Relaxed structures: Fm-3m Co(111) on Fm-3m Pd(111)

9 cells of Co(111) on 7 of Pd(111), with [1-10] along [2-31]; the film is strained by −1.9% and −1.9% in the plane and +2.1% along its normal. The learned potential PET-MAD placed the film on the substrate, for up to three pairs of terminations. DFT then relaxed up to 6 Å on each side of the interface, with the rest of the substrate held and the rest of the film rigid, and the same atoms of each slab alone.

The interface (Co54Pd42), relaxed in r2SCAN+rVV10:
96
Lattice="-1.3779 7.1597 0 -5.5115 -4.7731 0 0 0 38.4" pbc="T T F"
Pd -5.509 -1.591 7.324
Pd -2.753 -1.591 7.324
Pd -4.131 0.795 7.324
Pd -1.375 0.795 7.324
Pd -5.509 3.182 7.324
Pd -2.753 3.182 7.324
Pd -1.375 5.568 7.324
Pd -5.511 -3.185 9.579
Pd -4.133 -0.799 9.579
Pd -1.377 -0.799 9.579
Pd -5.51 1.588 9.579
Pd -2.755 1.588 9.579
Pd -4.133 3.975 9.579
Pd -1.377 3.975 9.579
Pd -4.134 -2.387 11.806
Pd -5.511 0 11.806
Pd -2.756 0 11.806
Pd 0 0 11.806
Pd -4.134 2.387 11.806
Pd -1.378 2.387 11.806
Pd -2.756 4.773 11.806
Pd -5.504 -1.588 14.045
Pd -4.129 0.798 14.046
Pd -2.757 3.176 14.048
Pd -1.377 5.569 14.032
Pd -2.75 -1.594 14.051
Pd -1.377 0.798 14.053
Pd -5.515 3.186 14.05
Pd -5.515 -3.167 16.31
Pd -4.124 -0.79 16.3
Pd -1.36 -0.794 16.296
Pd -5.516 1.587 16.285
Pd -2.758 1.588 16.321
Pd -4.133 3.972 16.304
Pd -1.376 3.983 16.28
Pd -5.473 -4.724 18.573
Pd -4.114 -2.364 18.576
Pd -5.514 -0.016 18.566
Pd -2.699 -0.035 18.581
Pd -4.175 2.347 18.58
Pd -1.416 2.429 18.575
Pd -2.756 4.768 18.559
Co -4.365 -3.633 20.732
Co -2.589 -1.957 20.725
Co -4.846 -1.203 20.745
Co -5.3 1.223 20.732
Co -1.567 4.353 20.727
Co -0.775 -0.448 20.812
Co -3.365 2.826 20.82
Co -3.046 0.463 20.899
Co -1.128 1.917 20.896
Co -3.924 -2.263 22.778
Co -2.096 -0.663 22.832
Co -4.396 0.127 22.819
Co -0.225 0.901 22.837
Co -4.817 2.516 22.793
Co -0.702 3.311 22.811
Co -2.993 4.134 22.795
Co -1.158 5.698 22.782
Co -2.532 1.732 22.867
Co -5.292 -2.518 24.849
Co -4.373 3.848 24.84
Co -3.459 -0.93 24.851
Co -5.755 -0.132 24.856
Co -1.615 0.663 24.865
Co -3.917 1.458 24.859
Co -6.203 2.251 24.853
Co -2.078 3.058 24.859
Co -2.534 5.441 24.852
Co -4.372 -3.574 26.889
Co -2.535 -1.983 26.889
Co -4.831 -1.187 26.889
Co -0.697 -0.392 26.889
Co -2.994 0.404 26.889
Co -5.29 1.199 26.889
Co -1.157 1.995 26.889
Co -3.453 2.79 26.889
Co -1.616 4.381 26.889
Co -3.912 -2.248 28.953
Co -2.075 -0.657 28.953
Co -4.372 0.139 28.953
Co -0.238 0.934 28.953
Co -2.535 1.73 28.953
Co -4.831 2.525 28.953
Co -0.697 3.321 28.953
Co -2.994 4.116 28.953
Co -1.157 5.707 28.953
Co -5.29 -2.513 31.016
Co -3.453 -0.922 31.016
Co -5.75 -0.127 31.016
Co -1.616 0.669 31.016
Co -3.912 1.465 31.016
Co -6.209 2.26 31.016
Co -2.075 3.056 31.016
Co -4.372 3.851 31.016
Co -2.535 5.442 31.016

The strained slab of Fm-3m Co(111) alone (Co54), relaxed in r2SCAN+rVV10:
54
Lattice="-1.3779 7.1597 0 -5.5115 -4.7731 0 0 0 24" pbc="T T F"
Co -4.376 -3.582 6.966
Co -2.538 -1.991 6.966
Co -4.835 -1.195 6.966
Co -0.701 -0.4 6.966
Co -2.998 0.396 6.966
Co -5.294 1.191 6.966
Co -1.161 1.987 6.966
Co -3.457 2.782 6.966
Co -1.62 4.373 6.966
Co -3.916 -2.255 8.94
Co -2.079 -0.664 8.94
Co -4.375 0.131 8.94
Co -0.242 0.927 8.94
Co -2.538 1.722 8.94
Co -4.834 2.518 8.94
Co -0.701 3.314 8.94
Co -2.997 4.109 8.94
Co -1.16 5.7 8.94
Co -5.295 -2.522 11
Co -3.457 -0.931 11
Co -5.754 -0.136 11
Co -1.62 0.66 11
Co -3.917 1.455 11
Co -6.213 2.251 11
Co -2.079 3.046 11
Co -4.376 3.842 11
Co -2.539 5.433 11
Co -4.375 -3.582 13.032
Co -2.538 -1.991 13.032
Co -4.835 -1.195 13.032
Co -0.701 -0.4 13.032
Co -2.998 0.396 13.032
Co -5.294 1.191 13.032
Co -1.16 1.987 13.032
Co -3.457 2.782 13.032
Co -1.62 4.373 13.032
Co -3.916 -2.256 15.095
Co -2.079 -0.665 15.095
Co -4.375 0.131 15.095
Co -0.242 0.926 15.095
Co -2.538 1.722 15.095
Co -4.835 2.517 15.095
Co -0.701 3.313 15.095
Co -2.998 4.108 15.095
Co -1.16 5.699 15.095
Co -5.294 -2.521 17.159
Co -3.457 -0.93 17.159
Co -5.753 -0.135 17.159
Co -1.62 0.661 17.159
Co -3.916 1.457 17.159
Co -6.212 2.252 17.159
Co -2.079 3.048 17.159
Co -4.375 3.843 17.159
Co -2.538 5.434 17.159
